Relaxed structures from a DFT study of interstitial H in amorphous In-Ga-Zn oxide (In:Ga:Zn = 1:1:2)

They can include metastable forms and reference structures, such as a clean host or a free molecule. Learned potentials proposed many of the starting structures, and made any amorphous part.

A periodic cell (Ga18HIn18O90Zn36, charge -1), relaxed in HSE06:
163
Lattice="12.9094 0 0 0 12.9094 0 0 0 12.9094" pbc="T T T"
O 12.023 7.222 0.037
O 6.003 6.058 0.116
O 7.315 9.039 0.058
Ga 9.074 8.58 0.307
O 6.675 1.406 0.391
O 2.731 10.48 0.38
O 4.267 3.555 0.463
Zn 3.819 12.031 0.545
O 2.493 7.35 0.588
O 11.431 3.661 0.741
In 10.503 5.549 0.724
Ga 3.536 8.874 0.673
O 0.68 0.155 0.816
O 8.595 4.233 0.849
O 1.25 4.66 0.76
O 5.751 11.775 0.77
Ga 11.909 8.847 0.92
Zn 7.508 5.758 1.217
O 9.084 6.994 1.2
Zn 12.245 11.772 1.222
O 3.483 0.921 1.265
O 10.22 9.511 1.418
Zn 6.284 10.017 1.388
In 0.804 6.612 1.604
O 9.075 12.83 1.66
Zn 5.196 2.029 1.941
Ga 1.783 0.845 2.048
H 6.396 3.537 2.009
O 4.768 8.934 2.014
Zn 7.049 12.708 1.983
In 2.903 4.14 2.062
O 0.257 8.54 2.179
In 12.689 3.87 2.376
O 11.806 5.886 2.459
O 1.35 2.552 2.638
O 7.382 10.764 2.862
O 6.91 6.421 3.019
In 9.458 10.572 3.049
O 11.829 11.03 3.031
Zn 9.822 1.006 3.078
O 4.304 5.527 3.053
O 6.251 0.995 3.245
Zn 6.074 4.615 3.173
O 1.463 5.386 3.261
O 3.892 2.786 3.408
In 5.057 7.448 3.411
Zn 8.547 7.176 3.614
O 2.038 12.89 3.639
O 11.705 1.128 3.725
Zn 0.012 9.43 3.814
O 8.914 2.393 3.969
O 9.313 8.84 4.247
Ga 11.67 12.301 4.346
Ga 7.221 1.973 4.447
O 11.77 3.992 4.395
O 9.769 12.178 4.38
Zn 2.581 1.615 4.482
Zn 2.869 5.683 4.515
Zn 6.402 10.339 4.516
O 9.572 5.896 4.599
In 11.69 6.203 4.596
Zn 2.869 11.459 4.614
Zn 9.64 3.965 4.7
O 1.473 10.119 4.836
O 6.347 3.563 4.86
O 5.957 8.517 4.932
O 4.814 11.454 4.853
Ga 4.6 3.163 5.123
O 3.449 7.416 5.062
O 12.779 7.921 5.179
In 12.307 2.27 5.366
Ga 5.365 0.059 5.713
Zn 1.81 8.311 5.666
O 7.12 0.674 5.79
O 4.219 1.489 5.807
O 3.373 4.33 5.752
O 1.354 2.068 5.984
Ga 8.915 9.019 6.045
O 12.371 12.293 5.988
Zn 8.642 12.373 5.962
O 7.789 10.541 6.07
Zn 0.792 10.946 6.489
O 9.136 4.117 6.616
In 4.818 8.079 6.605
O 11.159 6.226 6.693
O 2.514 11.964 6.691
Ga 9.322 5.965 6.794
O 8.216 7.486 6.763
Zn 2.049 3.733 6.882
O 11.214 2.186 7.118
O 2.997 9.236 7.069
O 10.431 9.336 7.084
Zn 1.755 0.695 7.433
Zn 11.411 0.254 7.474
In 11.966 7.943 7.516
O 5.286 12.246 7.492
Ga 3.819 10.934 7.569
O 9.609 12.582 7.631
O 1.008 7.228 7.826
Zn 6.8 10.862 7.759
O 5.643 6.632 7.896
Ga 9.818 3.121 7.979
O 5.328 9.664 7.956
O 0.267 10.069 8.156
Zn 10.081 10.68 8.358
O 0.109 0.551 8.542
O 1.085 3.581 8.501
O 3.092 5.003 8.451
Zn 5.079 0.928 8.608
Zn 7.423 7.161 8.643
O 8.927 5.903 8.732
O 5.14 2.848 8.857
Zn 1.198 5.59 8.872
In 1.854 8.87 8.858
O 3.046 0.92 8.973
O 8.638 2.173 9.019
Zn 12.581 2.45 9.127
Ga 4.395 6.073 9.068
O 8.212 10.877 9.051
O 10.927 3.838 9.335
O 3.25 10.831 9.416
Zn 12.879 11.65 9.366
In 8.551 0.101 9.464
In 3.19 3.145 9.457
O 11.578 7.084 9.51
O 3.556 7.719 9.515
Ga 10.428 5.67 9.739
Zn 6.866 2.735 9.765
O 11.02 11.481 9.813
O 6.574 0.699 9.926
In 4.874 9.366 10.054
O 6.799 8.193 10.218
Ga 2.856 12.493 10.265
O 4.303 5.468 10.861
O 1.126 5.755 10.855
O 1.291 8.633 10.904
In 7.839 10.017 10.93
O 5.966 10.866 10.895
O 1.159 12.071 10.927
Zn 12.653 7.289 11.092
O 12.587 2.358 11.155
O 2.416 2.795 11.27
In 2.78 6.985 11.444
O 6.679 3.613 11.505
O 10.34 5.246 11.531
O 4.003 0.123 11.607
O 9.67 9.281 11.61
Zn 10.931 10.799 11.583
O 8.422 12.218 11.55
In 10.788 3.226 11.655
In 6.198 12.751 11.809
Zn 1.055 4.003 11.857
Zn 0.033 0.615 11.951
Zn 6.203 7.628 12.038
O 4.382 8.451 11.957
Zn 1.313 10.313 11.982
O 9.228 1.96 12.119
Ga 5.277 4.609 12.201
Zn 3.528 1.898 12.481
O 11.18 12.592 12.579
Ga 9.454 0.242 12.789
O 12.442 10.256 12.79
Ga 7.74 2.882 12.876

A periodic cell (Ga18HIn18O90Zn36, charge +1), relaxed in r2SCAN:
163
Lattice="12.9094 0 0 0 12.9094 0 0 0 12.9094" pbc="T T T"
Ga 7.449 2.73 0.011
O 7.348 9.011 0.03
O 6.025 6.064 0.133
Ga 9.126 8.582 0.236
O 2.699 10.452 0.346
O 6.39 1.317 0.407
O 4.332 3.535 0.5
Zn 3.783 11.983 0.518
In 10.841 5.785 0.565
O 2.588 7.292 0.575
Ga 3.553 8.874 0.625
O 1.139 4.657 0.743
O 0.641 0.174 0.808
O 11.17 3.738 0.828
O 9.118 6.845 0.765
O 5.713 11.688 0.766
Ga 11.993 8.92 0.922
O 3.39 0.862 1.227
Zn 12.196 11.829 1.234
Zn 7.531 6.004 1.262
Zn 6.307 9.945 1.368
O 10.252 9.373 1.462
O 7.543 3.876 1.577
In 0.921 6.662 1.659
O 9.016 12.8 1.688
Zn 5.012 1.714 1.972
In 2.871 4.095 2.026
O 4.75 8.956 2.001
Zn 7.028 12.553 2.01
Ga 1.712 0.841 2.072
H 8.19 3.474 2.207
O 0.373 8.621 2.154
In 12.623 3.886 2.353
O 11.878 6 2.446
O 1.306 2.563 2.643
O 7.398 10.684 2.863
O 4.339 5.464 2.978
O 6.908 6.47 3.039
O 11.808 11.031 3.021
Zn 9.838 0.98 3.065
Zn 6.112 4.678 3.13
In 9.489 10.498 3.084
O 6.256 0.921 3.218
O 1.528 5.37 3.249
O 3.909 2.718 3.343
In 4.987 7.445 3.354
O 2.032 12.872 3.647
O 11.702 1.143 3.7
O 8.862 2.518 3.674
Zn 0.03 9.461 3.809
O 11.699 4.027 4.346
Zn 8.085 7.273 4.326
Ga 11.676 12.313 4.349
Ga 7.265 1.928 4.362
O 9.331 8.83 4.355
O 9.767 12.194 4.373
Zn 2.608 1.558 4.52
Zn 2.904 5.666 4.511
Zn 6.441 10.299 4.537
In 11.566 6.293 4.553
Zn 2.901 11.443 4.609
O 6.377 3.538 4.656
Zn 9.637 3.94 4.711
O 9.446 5.885 4.654
O 1.495 10.124 4.839
O 6.1 8.406 4.879
O 4.853 11.411 4.883
Ga 4.634 3.14 5.038
O 3.477 7.428 5.006
O 12.754 7.967 5.165
In 12.352 2.323 5.326
Ga 5.423 0.048 5.703
O 3.458 4.323 5.722
Zn 1.812 8.305 5.667
O 7.179 0.711 5.755
O 4.276 1.483 5.771
O 1.398 2.105 5.976
O 12.402 12.322 5.982
Zn 8.678 12.382 5.974
Ga 8.977 9.112 6.145
O 7.789 10.576 6.096
Zn 0.817 10.974 6.479
O 9.101 4.062 6.61
In 4.863 8.085 6.57
O 11.17 6.221 6.667
O 8.218 7.487 6.656
O 2.544 12.002 6.666
Ga 9.336 5.928 6.766
Zn 2.128 3.757 6.886
O 3.04 9.251 7.016
O 11.211 2.2 7.051
O 10.472 9.373 7.172
Zn 1.774 0.727 7.429
Zn 11.443 0.295 7.462
In 12.006 7.949 7.471
Ga 3.858 10.957 7.522
O 5.332 12.283 7.493
O 9.638 12.626 7.621
O 5.694 6.62 7.849
O 1.066 7.263 7.763
Zn 6.825 10.917 7.804
O 5.372 9.681 7.909
Ga 9.844 3.102 7.973
O 0.28 10.128 8.161
O 3.121 5.014 8.394
Zn 10.161 10.749 8.396
O 0.132 0.62 8.54
O 1.111 3.602 8.492
Zn 5.108 0.963 8.607
Zn 7.449 7.154 8.611
O 8.961 5.926 8.686
Zn 1.222 5.616 8.815
In 1.894 8.924 8.823
O 5.182 2.883 8.882
O 3.074 0.949 8.958
Ga 4.438 6.064 9.02
O 8.27 10.892 9.047
O 8.722 2.21 9.143
Zn 12.599 2.499 9.141
O 10.974 3.845 9.301
Zn 12.886 11.712 9.346
O 3.26 10.838 9.371
In 8.601 0.111 9.486
In 3.208 3.169 9.465
O 11.623 7.083 9.466
O 3.582 7.707 9.461
Ga 10.474 5.669 9.691
Zn 6.9 2.744 9.78
O 11.012 11.654 9.836
O 6.598 0.721 9.931
In 4.888 9.346 10.004
O 6.83 8.176 10.181
Ga 2.856 12.5 10.227
O 4.323 5.451 10.826
O 1.146 5.767 10.805
O 5.986 10.851 10.817
O 1.337 8.671 10.878
In 7.864 10.007 10.904
O 1.154 12.112 10.913
Zn 12.728 7.357 10.992
O 12.562 2.415 11.199
O 2.426 2.823 11.293
In 2.808 6.986 11.402
O 6.705 3.662 11.535
O 10.325 5.237 11.489
O 3.986 0.105 11.595
O 9.728 9.357 11.579
Zn 10.935 10.899 11.578
O 8.397 12.258 11.584
In 10.712 3.209 11.67
Zn 1.035 4.027 11.816
In 6.151 12.687 11.778
Zn 0.045 0.651 11.939
O 4.421 8.443 11.922
Zn 1.296 10.353 11.944
Zn 6.238 7.601 11.984
Ga 5.256 4.637 12.207
O 9.107 2.066 12.392
Zn 3.545 1.886 12.463
O 11.15 12.688 12.592
Ga 9.411 0.261 12.84
O 12.431 10.342 12.776
O 12.18 7.327 12.873

A periodic cell (Ga18HIn18O90Zn36, charge +1), relaxed in HSE06:
163
Lattice="12.9094 0 0 0 12.9094 0 0 0 12.9094" pbc="T T T"
Ga 7.438 2.736 0.001
O 7.352 9.006 0.038
O 6.055 6.065 0.124
Ga 9.124 8.577 0.234
O 2.708 10.457 0.349
O 6.364 1.335 0.369
O 4.322 3.57 0.492
Zn 3.794 11.993 0.51
In 10.86 5.794 0.57
O 2.579 7.312 0.563
Ga 3.555 8.88 0.628
O 9.13 6.83 0.724
O 0.624 0.183 0.829
O 1.156 4.672 0.752
O 5.724 11.697 0.767
O 11.182 3.759 0.874
Ga 11.988 8.916 0.927
O 3.383 0.874 1.212
Zn 12.19 11.827 1.242
Zn 7.545 6.005 1.27
Zn 6.308 9.949 1.369
O 10.244 9.354 1.471
O 7.54 3.87 1.573
In 0.938 6.672 1.662
O 9.007 12.822 1.674
Zn 5.005 1.704 1.975
In 2.887 4.108 2.028
O 4.755 8.939 1.999
Zn 7.038 12.544 2.019
Ga 1.715 0.854 2.067
O 0.373 8.615 2.147
H 8.178 3.463 2.201
In 12.657 3.917 2.364
O 11.902 6.013 2.446
O 1.314 2.576 2.633
O 7.409 10.674 2.865
O 4.352 5.485 2.986
O 6.917 6.481 3.047
O 11.792 11.017 3.029
Zn 9.829 0.983 3.065
Zn 6.12 4.694 3.149
In 9.488 10.472 3.096
O 6.273 0.939 3.197
O 1.552 5.38 3.235
O 3.914 2.737 3.337
In 4.998 7.456 3.37
O 2.058 12.885 3.632
O 11.696 1.118 3.7
O 8.856 2.519 3.684
Zn 0.038 9.448 3.807
O 11.725 4.03 4.339
Zn 8.108 7.253 4.341
Ga 7.26 1.932 4.364
O 9.334 8.83 4.371
O 9.751 12.179 4.36
Ga 11.652 12.298 4.352
Zn 2.604 1.57 4.516
Zn 2.926 5.67 4.51
Zn 6.446 10.297 4.545
O 9.479 5.881 4.636
In 11.575 6.289 4.552
Zn 2.898 11.446 4.604
O 6.369 3.536 4.663
Zn 9.648 3.939 4.716
O 1.499 10.118 4.836
O 6.078 8.413 4.896
O 4.859 11.422 4.869
Ga 4.63 3.142 5.039
O 3.483 7.43 5.017
O 12.756 7.949 5.159
In 12.34 2.312 5.298
Ga 5.413 0.046 5.706
O 7.168 0.7 5.739
O 3.438 4.307 5.717
Zn 1.814 8.309 5.668
O 4.275 1.484 5.754
O 1.369 2.099 5.965
O 12.373 12.285 5.981
Zn 8.674 12.377 5.974
O 7.8 10.559 6.107
Ga 8.987 9.097 6.158
Zn 0.817 10.969 6.474
O 9.083 4.076 6.606
O 8.228 7.466 6.643
In 4.853 8.094 6.579
O 11.174 6.213 6.659
O 2.54 12.004 6.668
Ga 9.347 5.921 6.777
O 11.117 2.161 6.936
Zn 2.1 3.744 6.87
O 3.04 9.255 7.025
O 10.465 9.335 7.209
Zn 11.422 0.302 7.441
Zn 1.749 0.721 7.433
In 11.997 7.918 7.488
Ga 3.846 10.961 7.533
O 5.322 12.278 7.487
O 9.622 12.602 7.634
O 1.056 7.274 7.775
Zn 6.818 10.902 7.797
Ga 9.829 3.079 7.941
O 5.678 6.637 7.855
O 5.358 9.682 7.917
O 0.304 10.14 8.166
O 3.127 5.015 8.404
Zn 10.142 10.738 8.413
O 0.097 0.645 8.534
O 1.124 3.598 8.497
Zn 5.094 0.955 8.611
Zn 7.446 7.13 8.619
O 8.976 5.926 8.696
Zn 1.24 5.621 8.825
In 1.888 8.929 8.823
O 5.167 2.876 8.87
O 3.058 0.945 8.958
Ga 4.426 6.081 9.028
O 8.692 2.191 9.095
O 8.248 10.894 9.061
Zn 12.608 2.514 9.186
O 10.976 3.812 9.246
Zn 12.889 11.723 9.341
In 3.205 3.164 9.443
O 3.269 10.846 9.38
In 8.568 0.111 9.47
O 11.632 7.038 9.466
O 3.576 7.727 9.464
Ga 10.49 5.617 9.686
Zn 6.888 2.746 9.764
O 11.031 11.625 9.836
O 6.582 0.716 9.93
In 4.89 9.354 10.006
O 6.828 8.183 10.178
Ga 2.858 12.502 10.232
O 4.341 5.502 10.836
O 1.174 5.784 10.811
O 5.987 10.84 10.844
O 1.335 8.678 10.872
In 7.855 10 10.904
O 1.159 12.118 10.913
Zn 12.734 7.351 10.991
O 12.566 2.418 11.232
O 2.458 2.841 11.278
In 2.813 7.015 11.399
O 6.696 3.666 11.526
O 10.392 5.193 11.49
O 3.993 0.107 11.589
O 9.709 9.372 11.588
Zn 10.933 10.901 11.582
O 8.394 12.286 11.564
In 10.746 3.191 11.762
Zn 1.09 4.052 11.826
In 6.153 12.685 11.775
O 4.418 8.458 11.922
Zn 0.042 0.636 11.953
Zn 6.229 7.613 11.986
Zn 1.293 10.353 11.955
Ga 5.262 4.657 12.203
O 9.109 2.08 12.407
Zn 3.579 1.902 12.451
O 11.137 12.691 12.598
Ga 9.4 0.268 12.831
O 12.425 10.341 12.79
O 12.17 7.334 12.87

A periodic cell (Ga18HIn18O90Zn36, charge +1), relaxed in r2SCAN:
163
Lattice="12.9094 0 0 0 12.9094 0 0 0 12.9094" pbc="T T T"
O 7.345 9.054 0.043
Ga 7.446 2.813 0.137
O 5.948 6.139 0.117
Ga 9.106 8.558 0.236
O 4.125 3.603 0.348
O 6.387 1.344 0.444
O 2.681 10.482 0.401
Zn 3.759 12.017 0.523
In 10.858 5.785 0.573
O 2.576 7.356 0.589
O 11.347 3.749 0.718
Ga 3.564 8.918 0.679
O 0.588 0.151 0.84
O 9.113 6.825 0.754
O 5.682 11.714 0.792
O 1.235 4.757 0.867
Ga 11.981 8.905 0.931
O 3.35 0.893 1.214
Zn 7.532 5.886 1.168
Zn 12.167 11.782 1.287
Zn 6.29 9.964 1.385
O 10.237 9.36 1.457
O 7.395 3.959 1.555
O 9 12.809 1.692
In 0.971 6.71 1.775
Zn 5.022 1.633 1.994
Zn 7.032 12.555 2.034
Ga 1.68 0.844 2.079
In 2.923 4.105 2.109
O 4.757 8.96 2.051
O 0.357 8.644 2.175
In 12.648 3.901 2.378
O 11.894 5.989 2.462
O 1.317 2.576 2.649
O 7.392 10.681 2.874
Zn 6.243 4.581 3.03
O 4.407 5.401 3.037
O 6.945 6.475 2.981
O 11.784 10.987 3.046
Zn 9.835 0.954 3.067
In 9.475 10.47 3.092
O 6.255 0.879 3.286
O 3.936 2.673 3.337
In 5.057 7.393 3.348
O 1.545 5.399 3.351
O 2.036 12.872 3.645
O 11.725 1.104 3.688
Zn 12.907 9.447 3.845
O 8.977 2.341 3.997
Zn 8.155 7.26 4.196
Ga 7.277 1.907 4.418
O 11.703 4.017 4.357
O 9.344 8.811 4.369
O 9.759 12.153 4.384
Ga 11.654 12.286 4.353
Zn 2.606 1.552 4.537
Zn 6.426 10.283 4.542
Zn 2.966 5.665 4.572
In 11.593 6.259 4.592
Zn 2.898 11.425 4.584
O 6.405 3.526 4.676
Zn 9.577 3.966 4.709
O 9.469 5.893 4.684
O 1.502 10.101 4.824
O 6.128 8.393 4.883
O 4.838 11.386 4.916
Ga 4.665 3.134 5.024
O 3.515 7.433 5.01
O 12.759 7.954 5.176
In 12.301 2.294 5.326
Ga 5.403 0.043 5.706
O 3.467 4.276 5.739
Zn 1.837 8.288 5.659
O 7.146 0.69 5.822
O 4.261 1.484 5.778
O 1.358 2.1 5.974
O 12.389 12.294 5.977
Zn 8.66 12.384 5.968
O 7.783 10.57 6.097
Ga 8.953 9.094 6.154
Zn 0.822 10.957 6.454
O 9.105 4.094 6.646
In 4.901 8.072 6.57
O 2.538 11.987 6.643
O 11.176 6.233 6.706
O 8.214 7.496 6.728
Ga 9.336 5.954 6.8
Zn 2.106 3.743 6.878
O 3.06 9.246 7.002
O 11.237 2.212 7.144
O 10.454 9.388 7.174
Zn 1.768 0.698 7.392
Zn 11.414 0.233 7.451
In 12.015 7.985 7.466
Ga 3.866 10.951 7.49
O 5.302 12.295 7.511
O 9.606 12.638 7.637
O 1.079 7.27 7.735
Zn 6.818 10.94 7.787
O 5.688 6.603 7.88
O 5.386 9.685 7.898
Ga 9.784 3.117 8.01
O 0.274 10.073 8.114
O 3.077 5.006 8.396
Zn 10.115 10.745 8.417
O 0.133 0.538 8.48
O 1.057 3.614 8.487
Zn 5.057 0.986 8.607
Zn 7.445 7.172 8.642
O 8.962 5.933 8.729
Zn 1.195 5.641 8.792
In 1.916 8.921 8.797
Zn 12.494 2.455 8.859
O 3.013 0.963 8.964
O 5.086 2.893 8.973
Ga 4.407 6.046 9.025
O 8.237 10.92 9.066
O 8.657 2.228 9.158
O 3.261 10.845 9.347
Zn 12.887 11.643 9.302
O 10.944 3.818 9.364
In 8.523 0.138 9.475
In 3.098 3.159 9.483
O 11.67 7.068 9.464
O 3.611 7.735 9.456
Ga 10.48 5.692 9.71
O 11.04 11.592 9.848
O 6.536 0.742 9.937
Zn 6.832 2.758 9.852
In 4.907 9.389 9.989
O 6.825 8.224 10.193
Ga 2.841 12.486 10.211
O 4.248 5.441 10.828
O 1.212 5.892 10.783
O 5.958 10.905 10.847
O 1.344 8.712 10.855
In 7.841 10.063 10.943
O 1.148 12.035 10.887
O 12.442 2.058 11.025
Zn 12.728 7.416 11.007
H 0.456 2.433 11.133
O 2.091 2.783 11.274
In 2.86 7.12 11.406
O 10.34 5.253 11.499
O 3.925 0.168 11.59
In 10.718 3.222 11.63
O 6.684 3.666 11.572
O 9.697 9.33 11.57
Zn 10.913 10.84 11.587
O 8.361 12.301 11.58
In 6.114 12.747 11.809
Zn 12.848 0.343 11.936
O 4.42 8.543 11.942
Zn 1.488 4.438 11.973
Zn 6.233 7.658 11.992
Zn 1.309 10.326 11.977
Ga 5.25 4.671 12.208
Zn 3.408 1.925 12.442
O 9.113 2.109 12.417
O 11.082 12.599 12.635
Ga 9.371 0.297 12.844
O 12.433 10.328 12.788
O 12.185 7.331 12.876

A periodic cell (Ga18HIn18O90Zn36, charge +1), relaxed in HSE06:
163
Lattice="12.9094 0 0 0 12.9094 0 0 0 12.9094" pbc="T T T"
O 7.349 9.053 0.045
Ga 7.44 2.821 0.121
O 5.975 6.142 0.105
Ga 9.105 8.557 0.238
O 4.105 3.638 0.326
O 6.368 1.362 0.404
O 2.692 10.484 0.403
Zn 3.773 12.021 0.514
In 10.869 5.792 0.586
O 2.566 7.373 0.578
O 11.355 3.766 0.745
O 9.126 6.821 0.74
Ga 3.566 8.92 0.682
O 5.697 11.724 0.79
O 0.571 0.165 0.856
O 1.248 4.769 0.868
Ga 11.975 8.902 0.935
O 3.346 0.9 1.199
Zn 7.54 5.89 1.176
Zn 12.16 11.783 1.289
Zn 6.294 9.969 1.386
O 7.383 3.96 1.542
O 10.232 9.352 1.465
O 8.997 12.848 1.673
In 0.983 6.712 1.774
Zn 5.02 1.625 1.987
O 4.767 8.94 2.043
Zn 7.049 12.55 2.037
Ga 1.685 0.855 2.07
In 2.933 4.118 2.102
O 0.352 8.63 2.171
In 12.672 3.922 2.382
O 11.913 5.991 2.467
O 1.321 2.586 2.634
O 7.407 10.675 2.874
Zn 6.246 4.587 3.032
O 4.413 5.42 3.03
O 6.95 6.479 2.994
Zn 9.829 0.962 3.071
In 9.476 10.445 3.107
O 11.775 10.983 3.053
O 6.272 0.896 3.259
O 3.938 2.692 3.323
O 1.566 5.406 3.334
In 5.07 7.399 3.359
O 2.057 12.885 3.628
O 11.712 1.094 3.723
Zn 0.006 9.438 3.839
O 8.97 2.343 4.009
Zn 8.174 7.233 4.216
Ga 7.27 1.907 4.415
O 11.732 4.019 4.359
O 9.342 8.807 4.381
O 9.744 12.139 4.371
Ga 11.633 12.274 4.362
Zn 2.598 1.566 4.527
Zn 6.43 10.283 4.545
Zn 2.988 5.666 4.561
In 11.607 6.254 4.596
Zn 2.896 11.43 4.576
O 6.396 3.522 4.675
Zn 9.591 3.961 4.72
O 9.502 5.885 4.678
O 1.505 10.099 4.818
O 6.104 8.4 4.897
O 4.843 11.398 4.895
Ga 4.66 3.134 5.016
O 3.52 7.431 5.017
O 12.764 7.939 5.171
In 12.291 2.297 5.329
Ga 5.391 0.04 5.708
O 3.453 4.264 5.728
Zn 1.841 8.293 5.652
O 7.134 0.676 5.802
O 4.259 1.484 5.755
O 1.339 2.093 5.968
O 12.357 12.252 5.985
Zn 8.654 12.376 5.967
O 7.793 10.554 6.106
Ga 8.961 9.078 6.164
Zn 0.821 10.947 6.451
In 4.886 8.079 6.574
O 2.535 11.982 6.643
O 9.116 4.099 6.654
O 11.184 6.233 6.702
O 8.222 7.473 6.712
Ga 9.354 5.949 6.811
Zn 2.09 3.737 6.861
O 3.056 9.245 7.009
O 11.229 2.209 7.136
O 10.446 9.352 7.206
Zn 11.404 0.231 7.447
Zn 1.751 0.687 7.394
In 12.012 7.966 7.485
Ga 3.853 10.95 7.502
O 5.29 12.288 7.503
O 9.593 12.628 7.645
O 1.068 7.269 7.754
Zn 6.809 10.923 7.78
O 5.665 6.615 7.88
O 5.369 9.683 7.903
Ga 9.775 3.106 8.012
O 0.29 10.066 8.115
O 3.08 4.997 8.411
Zn 10.095 10.736 8.429
O 0.118 0.537 8.482
O 1.061 3.608 8.48
Zn 5.044 0.974 8.613
Zn 7.433 7.153 8.638
O 8.97 5.937 8.735
Zn 1.206 5.637 8.81
In 1.912 8.915 8.796
Zn 12.489 2.458 8.86
O 3.002 0.953 8.964
O 5.065 2.883 8.97
Ga 4.393 6.058 9.031
O 8.624 2.21 9.118
O 8.217 10.925 9.074
Zn 12.895 11.636 9.304
O 10.922 3.797 9.373
O 3.266 10.85 9.354
In 8.493 0.137 9.462
In 3.086 3.142 9.463
O 11.671 7.041 9.471
O 3.607 7.752 9.458
Ga 10.478 5.673 9.722
Zn 6.815 2.758 9.842
O 11.059 11.559 9.842
O 6.522 0.735 9.936
In 4.909 9.396 9.99
O 6.821 8.232 10.185
Ga 2.84 12.484 10.217
O 4.264 5.492 10.837
O 1.238 5.9 10.796
O 1.342 8.717 10.85
In 7.835 10.057 10.939
O 5.962 10.894 10.867
O 1.153 12.038 10.894
O 12.452 2.075 11.049
Zn 12.737 7.405 11.011
H 0.463 2.443 11.148
O 2.109 2.789 11.258
In 2.862 7.146 11.403
O 10.375 5.24 11.511
O 3.934 0.165 11.582
O 6.677 3.675 11.56
O 9.679 9.345 11.58
Zn 10.91 10.844 11.59
O 8.363 12.328 11.561
In 10.742 3.226 11.67
In 6.12 12.745 11.805
Zn 12.847 0.345 11.946
O 4.415 8.555 11.94
Zn 1.541 4.444 11.98
Zn 6.225 7.673 11.992
Zn 1.306 10.325 11.989
Ga 5.256 4.69 12.201
Zn 3.431 1.933 12.431
O 9.121 2.129 12.413
O 11.074 12.603 12.629
Ga 9.369 0.314 12.829
O 12.428 10.327 12.801
O 12.168 7.337 12.875
